Relaxed surfaces of PaC2 (I4/mmm)

Miller indices refer to the conventional cell with roughly a = 3.6 Å, c = 6.1 Å. A slab's termination, or an adsorbate's site, needn't be the most stable one. Unless it was free, the lattice is the bulk crystal's, which may come from another functional.

A (110) slab (12 C and 6 Pa atoms), relaxed in r2SCAN:
18
Lattice="3.9816 0 0 -0.6843 3.9224 0 0 0 28.3105" pbc="T T F"
C 2.162 1.53 7.731
C 1.135 2.393 7.731
Pa 0 0 7.895
C 3.455 0.443 10.309
C -0.157 3.479 10.309
Pa 1.649 1.961 10.369
Pa 0 0 12.868
C 2.17 1.523 12.894
C 1.128 2.399 12.894
C 3.461 0.438 15.417
Pa 1.649 1.961 15.443
C -0.163 3.484 15.417
Pa 0 0 17.942
C 2.176 1.518 18.002
C 1.122 2.404 18.002
Pa 1.649 1.961 20.416
C 3.468 0.432 20.579
C -0.171 3.491 20.579
